Relaxed surfaces of WTe2 (Pmn21)

Miller indices refer to the conventional cell with roughly a = 3.5 Å, b = 6.3 Å, c = 15.0 Å. A slab's termination, or an adsorbate's site, needn't be the most stable one. Unless it was free, the lattice is the bulk crystal's, which may come from another functional.

A (001) slab (8 Te and 4 W atoms), relaxed in r2SCAN+rVV10 with the first 4 atoms held:
12
Lattice="3.4997 0 0 0 6.2783 0 0 0 26.0883" pbc="T T F"
Te 0 4.146 10.903
Te 1.75 0.971 11.527
Te 1.75 4.304 14.562
Te 0 1.206 15.185
Te 0 1.974 7.375
Te 1.75 5.069 7.98
W 1.75 2.586 9.343
W 0 0.353 9.554
W 0 3.69 16.534
W 1.75 5.923 16.745
Te 1.75 2.126 18.107
Te 0 5.311 18.713
